Relaxed point defects in Cu3PO4 (P-3m1)

Each is one defect in a periodic cell, named by the atoms that it adds and removes. Nearby atoms may have rearranged, and its site needn't be the most stable one. Unless it was free, the lattice is the bulk crystal's, which may come from another functional.

Si in place of one P atom (Cu36O48P11Si, charge -1), relaxed in r2SCAN:
96
Lattice="0 0 10.5446 9.4625 5.4631 0 0 10.9263 0" pbc="T T T"
O 3.175 9.116 0.517
O 9.435 9.084 0.506
O 6.336 14.566 0.517
Cu 8.582 4.965 0.737
Cu 5.439 10.403 0.738
Cu 2.249 4.934 0.79
P 6.417 7.341 0.992
P 0.121 7.372 1.014
P 3.3 12.797 1.014
Cu 0.213 1.645 1.534
O 3.321 3.344 1.481
Cu 4.673 4.82 1.491
O 7.701 6.627 1.472
O 1.407 6.654 1.48
Cu 3.362 7.087 1.488
O 0.142 8.836 1.523
O 6.441 8.809 1.472
Cu 1.51 10.292 1.496
Cu 7.844 10.279 1.539
O 4.575 12.081 1.526
Cu 6.519 12.538 1.495
O 5.249 6.666 1.756
O 2.121 12.125 1.753
O 8.413 12.153 1.757
O 1.136 4.291 3.422
O 7.362 4.274 3.544
O 4.235 9.693 3.547
O 4.907 4.269 3.726
O 9.331 7.486 3.712
O 3.003 7.569 3.72
O 8.002 9.791 3.715
Cu 2.962 3.871 3.796
Cu 1.688 6.082 3.791
Cu 7.994 6.083 3.783
Cu 6.117 9.33 3.791
O 1.777 9.772 3.753
Cu 4.78 11.567 3.835
O 6.201 13.032 3.753
Cu 9.257 14.734 3.831
Si 9.368 9.042 4.23
P 6.182 3.572 4.258
P 3.037 9.02 4.256
Cu 7.228 11.45 4.463
Cu 0.922 11.452 4.463
Cu 4.086 5.996 4.58
O 6.174 7.199 4.795
O 0.058 7.346 4.795
O 3.241 12.753 4.799
O 6.287 3.643 5.778
O 0.101 3.69 5.843
O 3.149 9.068 5.776
Cu 2.132 4.869 5.981
Cu 8.584 4.974 6.024
Cu 5.456 10.391 6.034
P 6.382 7.315 6.304
P 0.132 7.381 6.32
P 3.31 12.798 6.324
Cu 0.221 1.727 6.65
Cu 7.925 10.238 6.648
Cu 1.492 10.298 6.741
Cu 6.518 12.518 6.742
Cu 4.591 4.81 6.768
O 1.383 6.64 6.848
O 7.682 6.619 6.78
Cu 3.323 7.024 6.763
O 0.136 8.842 6.846
O 6.431 8.788 6.784
O 4.58 12.07 6.846
O 3.294 3.326 6.852
O 2.109 12.101 7
O 8.391 12.15 6.994
O 5.219 6.64 7.081
O 1.074 4.255 8.844
O 7.374 4.262 8.813
O 4.231 9.705 8.812
O 4.914 4.276 9.048
Cu 7.987 6.099 9.018
O 3.009 7.571 9.045
O 9.329 7.567 9.005
Cu 6.131 9.315 9.021
O 1.773 9.77 9.041
O 8.07 9.754 9.005
O 6.197 13.03 9.038
Cu 2.964 3.845 9.098
Cu 1.668 6.094 9.092
Cu 4.827 11.554 9.079
Cu 9.276 14.778 9.081
P 3.042 9.036 9.541
P 9.333 9.025 9.526
P 6.199 14.495 9.541
Cu 0.932 0.544 9.817
Cu 4.094 6.001 9.822
Cu 7.249 11.454 9.818
O 6.238 7.239 10.02
O 3.161 12.7 10.039
O 9.425 12.762 10.039

Si in place of one P atom (Cu36O48P11Si, charge +1), loosely relaxed in r2SCAN:
96
Lattice="0 0 10.5446 9.4625 5.4631 0 0 10.9263 0" pbc="T T T"
O 0.09 3.682 0.548
O 6.341 3.663 0.501
O 3.106 9.057 0.493
Cu 8.528 4.926 0.835
Cu 5.442 10.404 0.824
P 6.407 7.342 0.975
P 0.137 7.381 1.01
P 3.307 12.8 1.008
Cu 2.069 4.826 1.055
Cu 4.592 4.838 1.345
Cu 3.344 7.045 1.331
O 7.706 6.646 1.418
O 6.436 8.809 1.447
Cu 1.51 10.287 1.403
Cu 6.519 12.583 1.411
Cu 0.208 1.627 1.464
O 3.336 3.328 1.541
O 1.399 6.652 1.517
O 0.152 8.839 1.544
Cu 7.845 10.273 1.495
O 4.59 12.077 1.476
O 5.24 6.647 1.733
O 2.128 12.106 1.733
O 8.398 12.158 1.695
O 7.525 15.259 3.622
O 0.003 2.075 3.695
O 1.319 4.347 3.679
O 3.15 7.63 3.73
O 4.382 9.789 3.661
O 8.147 9.813 3.668
O 6.293 13.096 3.691
Cu 2.013 6.086 3.843
Cu 8.29 6.061 3.832
Cu 9.459 14.765 3.844
Cu 3.178 3.905 3.911
O 5.068 4.32 3.897
Cu 6.284 9.408 3.917
O 1.912 9.775 3.854
Cu 5.023 11.611 3.924
Cu 4.528 6.194 4.027
Cu 1.311 11.609 4.03
Cu 7.566 11.605 4.095
Si 0.004 3.603 4.28
P 3.196 9.057 4.318
P 6.36 14.515 4.302
O 3.152 12.74 4.716
O 9.229 12.855 4.731
O 6.128 7.375 4.76
O 3.323 9.04 5.844
O 6.53 14.456 5.823
O 9.453 9.086 5.92
P 3.157 1.849 6.252
P 6.247 7.323 6.287
P 9.411 12.802 6.253
Cu 5.092 10.26 6.44
Cu 1.706 4.695 6.52
Cu 8.154 4.768 6.469
Cu 7.671 10.19 6.543
O 1.239 6.598 6.649
Cu 9.446 7.091 6.606
Cu 4.267 4.853 6.715
O 7.532 6.599 6.746
Cu 3.125 7.067 6.697
Cu 1.184 10.312 6.709
Cu 6.354 12.426 6.651
O 1.917 1.152 6.838
O 3.141 3.298 6.784
O 4.415 12.075 6.82
O 5.053 6.586 6.929
O 6.307 8.748 6.881
O 0.023 8.765 6.851
O 8.248 12.05 6.926
O 1.077 4.284 8.847
O 7.368 4.281 8.805
O 4.222 9.744 8.853
O 4.906 4.273 9.031
O 2.998 7.602 8.954
O 1.753 9.8 9.011
O 6.189 13.035 9.024
Cu 7.98 6.118 9.115
O 9.315 7.591 9.076
Cu 6.122 9.315 9.114
O 8.067 9.765 9.104
Cu 4.811 11.589 9.115
Cu 9.264 14.778 9.139
Cu 2.973 3.911 9.222
Cu 1.73 6.102 9.206
P 3.01 9.051 9.512
P 6.191 14.499 9.524
Cu 4.235 6.097 9.594
P 9.352 9.055 9.572
Cu 0.94 0.564 9.734
Cu 7.246 11.472 9.721
O 3.131 1.827 10.033
O 6.184 7.232 10.002
O 0.03 7.33 10.03

Si in place of one P atom (Cu36O48P11Si, atomic moments summing to 1 μB), relaxed in r2SCAN:
96
Lattice="0 0 10.5446 9.4625 5.4631 0 0 10.9263 0" pbc="T T T"
O 3.14 9.107 0.497
O 9.422 9.081 0.498
O 6.312 14.555 0.509
Cu 2.244 4.935 0.819
Cu 8.582 4.967 0.754
Cu 5.443 10.413 0.756
P 6.411 7.344 1.005
P 0.119 7.378 1.019
P 3.302 12.809 1.031
Cu 0.211 1.651 1.523
O 3.321 3.35 1.525
Cu 4.671 4.823 1.475
O 7.698 6.632 1.485
O 1.405 6.661 1.489
Cu 3.36 7.104 1.462
O 0.134 8.84 1.539
O 6.435 8.813 1.491
Cu 1.519 10.29 1.471
Cu 7.846 10.279 1.53
O 4.572 12.082 1.545
Cu 6.519 12.557 1.482
O 2.112 12.128 1.744
O 5.241 6.665 1.765
O 8.408 12.15 1.752
O 1.144 4.291 3.441
O 7.362 4.279 3.54
O 4.227 9.697 3.576
O 2.99 7.571 3.749
O 7.999 9.789 3.747
Cu 2.975 3.862 3.813
O 4.91 4.275 3.787
Cu 1.731 6.069 3.771
Cu 7.979 6.089 3.776
O 9.323 7.487 3.752
Cu 6.113 9.349 3.787
O 1.762 9.771 3.761
Cu 4.779 11.577 3.825
O 6.198 13.039 3.771
Cu 9.251 14.72 3.816
Si 9.373 9.049 4.246
P 3.022 9.026 4.275
P 6.198 14.502 4.28
Cu 0.912 11.441 4.431
Cu 7.254 11.476 4.431
Cu 4.157 6.037 4.538
O 6.123 7.174 4.783
O 3.247 12.773 4.767
O 9.438 12.811 4.77
O 3.12 9.08 5.798
O 6.352 14.574 5.798
O 0.142 3.72 5.863
Cu 2.064 4.838 6.028
Cu 8.528 4.941 6.061
Cu 5.447 10.414 6.051
P 6.365 7.321 6.289
P 0.106 7.381 6.292
P 3.308 12.813 6.294
Cu 0.187 1.729 6.651
O 7.677 6.634 6.744
O 6.43 8.803 6.739
Cu 7.925 10.223 6.675
Cu 1.485 10.307 6.73
O 3.304 3.339 6.825
Cu 4.569 4.838 6.795
O 1.372 6.645 6.786
Cu 3.302 7.034 6.753
O 0.121 8.842 6.821
O 4.57 12.076 6.82
Cu 6.514 12.551 6.76
O 2.09 12.128 6.951
O 8.385 12.135 6.992
O 5.21 6.66 7.086
O 1.07 4.266 8.847
O 7.374 4.274 8.822
O 4.234 9.715 8.814
O 4.91 4.283 9.035
Cu 7.979 6.109 9.046
O 3 7.579 9.01
O 9.329 7.57 8.988
O 1.771 9.787 9.003
O 8.062 9.754 8.99
O 6.199 13.037 9.008
Cu 2.959 3.851 9.119
Cu 1.666 6.102 9.104
Cu 6.123 9.321 9.054
Cu 4.819 11.567 9.093
Cu 9.274 14.78 9.085
P 3.031 9.043 9.518
P 9.327 9.028 9.519
P 6.192 14.498 9.531
Cu 0.928 0.546 9.804
Cu 4.095 6.01 9.804
Cu 7.252 11.464 9.811
O 6.233 7.244 10.032
O 9.428 12.778 10.043
O 3.185 12.735 10.052

Ni in place of one Cu atom (Cu35NiO48P12, charge +1, atomic moments summing to 2 μB), loosely relaxed in r2SCAN:
96
Lattice="0 0 10.5446 9.4625 5.4631 0 0 10.9263 0" pbc="T T T"
O 3.166 9.104 0.507
O 6.291 14.497 0.507
O 9.297 9.148 0.566
Cu 2.346 4.967 0.768
Cu 5.376 10.39 0.775
Cu 8.569 15.856 0.754
P 0.097 7.315 1.014
P 6.416 7.334 1.008
P 3.306 12.814 1.016
Cu 0.213 1.588 1.475
O 3.313 3.345 1.545
Cu 4.702 4.816 1.497
O 1.389 6.611 1.481
O 7.706 6.632 1.491
Cu 3.366 7.113 1.481
O 0.109 8.781 1.495
O 6.432 8.82 1.484
Ni 7.873 10.187 1.53
Cu 1.512 10.262 1.469
O 4.572 12.066 1.538
Cu 6.516 12.568 1.508
O 2.105 12.12 1.695
O 5.253 6.668 1.776
O 8.387 12.073 1.776
O 1.077 4.274 3.522
O 7.385 15.186 3.513
O 4.226 9.738 3.562
O 8.076 9.773 3.56
O 3.026 7.581 3.724
O 9.34 7.575 3.661
O 1.756 9.764 3.714
O 6.175 13.04 3.71
Cu 2.961 3.837 3.814
O 4.922 4.31 3.754
Cu 1.658 6.12 3.803
Cu 7.954 6.108 3.792
Cu 4.814 11.575 3.844
Cu 9.272 14.775 3.797
Cu 6.114 9.304 3.852
P 3.022 9.043 4.245
P 9.328 9.037 4.164
P 6.198 14.502 4.237
Cu 0.897 0.534 4.51
Cu 4.049 5.988 4.51
Cu 7.232 11.458 4.547
O 3.14 1.823 4.775
O 6.382 7.341 4.773
O 9.426 12.729 4.767
O 9.34 9.109 5.685
O 3.126 9.108 5.768
O 6.352 14.569 5.758
Cu 8.527 4.933 6.016
Cu 2.266 4.957 6.034
Cu 5.397 10.409 6.057
P 3.262 1.9 6.299
P 0.11 7.349 6.291
P 6.444 7.376 6.302
Cu 0.182 1.616 6.715
Cu 4.657 4.819 6.746
Cu 3.342 7.104 6.714
Cu 1.486 10.29 6.718
Cu 7.816 10.288 6.705
Cu 6.495 12.557 6.731
O 3.273 3.365 6.811
O 1.38 6.615 6.797
O 7.704 6.646 6.838
O 0.127 8.815 6.794
O 6.414 8.831 6.841
O 4.532 12.099 6.811
O 2.062 1.215 7
O 5.238 6.664 6.952
O 8.381 12.132 7.009
O 4.234 9.74 8.839
O 7.396 15.176 8.855
O 1.074 4.27 8.957
O 4.938 4.291 9.008
O 3.03 7.584 9
O 1.764 9.766 9.018
O 8.061 9.787 8.984
O 6.199 13.02 8.977
Cu 2.987 3.851 9.116
Cu 1.716 6.106 9.071
Cu 7.96 6.109 9.066
O 9.323 7.595 9.082
Cu 6.132 9.36 9.06
Cu 4.844 11.581 9.078
Cu 9.286 14.769 9.053
P 3.036 9.04 9.525
P 6.194 14.473 9.522
P 9.297 9.057 9.568
Cu 0.901 0.523 9.784
Cu 4.138 6.017 9.783
Cu 7.291 11.493 9.866
O 6.23 7.238 10.038
O 9.329 12.656 10.049
O 3.213 12.758 10.037

Ni in place of one Cu atom (Cu35NiO48P12, atomic moments summing to 1.1 μB), loosely relaxed in r2SCAN:
96
Lattice="0 0 10.5446 9.4625 5.4631 0 0 10.9263 0" pbc="T T T"
O 3.195 9.151 0.504
O 9.312 9.263 0.52
O 6.318 14.528 0.503
P 0.015 7.276 1.018
P 6.33 7.289 0.994
P 3.174 12.743 1.025
Cu 1.921 4.731 1.228
Cu 3.191 6.916 1.239
Cu 5.06 10.202 1.161
Ni 7.6 10.207 1.216
Cu 6.333 12.409 1.232
Cu 8.217 15.638 1.179
Cu 0.035 1.412 1.32
Cu 4.459 4.738 1.291
Cu 1.306 10.171 1.278
O 7.584 6.569 1.527
O 3.167 3.26 1.57
O 1.274 6.563 1.551
O 5.1 6.585 1.6
O 0.013 8.706 1.592
O 6.353 8.73 1.556
O 1.93 12.036 1.606
O 4.416 12.035 1.606
O 8.25 12.013 1.613
O 7.533 4.35 3.629
O 4.382 9.796 3.637
O 1.219 4.345 3.681
O 5.049 4.335 3.663
O 3.134 7.649 3.678
O 9.445 7.657 3.727
O 1.903 9.814 3.674
O 6.306 13.12 3.685
O 8.198 9.809 3.788
Cu 3.135 3.993 4.024
Cu 1.876 6.171 4.02
Cu 8.183 6.167 4.02
Cu 6.277 9.46 3.974
Cu 5.006 11.646 4.008
Cu 9.443 14.902 4.005
Cu 4.406 6.174 4.084
Cu 1.237 11.628 4.095
Cu 7.531 11.639 4.098
P 3.146 9.088 4.231
P 6.304 14.563 4.229
P 9.461 9.092 4.298
O 6.299 7.225 4.739
O 0.029 7.305 4.749
O 3.15 12.741 4.754
O 0.067 3.621 5.83
O 6.326 3.668 5.763
O 3.162 9.105 5.765
P 3.172 1.832 6.291
P 0.025 7.305 6.285
P 6.322 7.284 6.273
Cu 5.081 10.223 6.433
Cu 8.231 15.677 6.442
Cu 1.919 4.749 6.487
Cu 4.443 4.749 6.512
Cu 3.186 6.934 6.52
Cu 1.299 10.218 6.529
Cu 6.336 12.405 6.546
Cu 0.029 1.469 6.555
Cu 7.607 10.218 6.638
O 3.184 3.269 6.846
O 1.268 6.583 6.849
O 7.574 6.583 6.846
O 0.031 8.742 6.846
O 6.323 8.732 6.786
O 4.42 12.039 6.841
O 1.939 1.12 6.883
O 5.091 6.576 6.88
O 8.245 12.061 6.85
O 8.207 9.81 8.84
O 7.517 4.359 8.932
O 4.37 9.818 8.89
O 6.282 13.136 8.917
O 1.227 4.35 9.001
O 5.034 4.363 8.985
O 3.124 7.677 8.972
O 1.883 9.827 8.974
O 9.446 7.664 9.092
Cu 1.861 6.199 9.249
Cu 8.165 6.18 9.237
Cu 3.13 4.017 9.31
Cu 4.396 6.206 9.337
Cu 5 11.659 9.253
Cu 9.427 14.915 9.302
Cu 1.231 0.713 9.377
Cu 6.281 9.49 9.351
P 6.286 3.631 9.507
P 3.145 9.121 9.51
P 9.408 9.139 9.531
Cu 7.504 11.635 9.473
O 6.285 7.292 10.005
O 3.173 12.719 10.036
O 9.435 12.742 10.028

Ni in place of one Cu atom (Cu35NiO48P12, charge -1), loosely relaxed in r2SCAN:
96
Lattice="0 0 10.5446 9.4625 5.4631 0 0 10.9263 0" pbc="T T T"
O 0.235 3.619 0.373
O 3.279 9.198 0.471
O 6.237 14.52 0.474
Cu 2.135 4.876 0.687
Cu 5.311 10.442 0.696
Cu 8.586 15.844 0.752
P 3.22 1.902 1.074
P 0.109 7.301 1.067
P 6.469 7.372 1.052
Cu 0.13 1.655 1.406
Cu 4.605 4.817 1.429
Cu 3.333 7.029 1.447
Cu 6.447 12.614 1.419
Cu 1.497 10.266 1.475
O 3.226 3.37 1.58
O 1.415 6.623 1.559
O 7.692 6.564 1.571
O 0.115 8.778 1.553
Ni 7.579 10.383 1.638
O 1.99 1.22 1.722
O 5.232 6.676 1.669
O 6.509 8.789 1.653
O 4.438 12.1 1.655
O 8.418 12.069 1.819
O 1.096 4.251 3.516
O 7.392 4.268 3.543
O 4.225 9.708 3.573
O 4.933 4.315 3.734
O 3.033 7.561 3.727
O 9.344 7.571 3.74
O 1.767 9.753 3.711
Cu 2.987 3.847 3.79
Cu 1.665 6.095 3.794
Cu 7.986 6.107 3.802
Cu 6.128 9.299 3.797
O 8.105 9.767 3.773
Cu 4.828 11.561 3.757
O 6.191 13.049 3.753
Cu 9.277 14.77 3.797
P 3.025 9.021 4.248
P 9.379 9.033 4.247
P 6.198 3.584 4.251
Cu 4.068 5.991 4.531
Cu 0.932 11.448 4.517
Cu 7.219 11.45 4.492
O 3.125 1.813 4.746
O 0.054 7.313 4.782
O 6.285 7.253 4.768
O 0.078 3.649 5.767
O 6.324 3.67 5.774
O 3.107 9.078 5.773
Cu 2.238 4.927 6.011
Cu 5.447 10.416 5.976
Cu 8.575 15.868 6.016
P 0.146 7.367 6.306
P 6.435 7.352 6.289
P 3.289 12.807 6.265
Cu 0.207 1.617 6.726
Cu 4.656 4.83 6.742
Cu 1.509 10.28 6.75
O 4.563 12.077 6.748
Cu 6.523 12.552 6.735
O 3.313 3.341 6.78
O 1.414 6.646 6.831
O 7.705 6.62 6.791
Cu 3.358 7.071 6.76
O 0.126 8.824 6.837
O 6.456 8.819 6.774
Cu 7.817 10.284 6.773
O 5.248 6.677 7.018
O 2.107 12.12 6.991
O 8.417 12.126 6.985
O 1.123 4.241 8.636
O 4.228 9.728 8.714
O 7.397 4.277 8.859
O 9.398 7.542 8.92
O 6.189 13.056 8.917
Cu 2.979 3.799 9.049
O 4.928 4.327 8.974
O 1.772 9.748 9.028
O 8.143 9.733 8.955
Cu 4.874 11.56 9.043
Cu 1.611 6.104 9.058
Cu 7.991 6.119 9.102
O 3.042 7.575 9.056
Cu 6.138 9.293 9.119
Cu 9.283 14.75 9.116
P 9.426 9.02 9.415
P 3.081 9.06 9.501
P 6.178 14.486 9.488
Cu 3.988 5.945 9.791
Cu 0.937 11.443 9.795
Cu 7.196 11.364 9.989
O 3.15 1.84 10.089
O 6.418 7.362 10.07
O 9.441 12.691 10.088
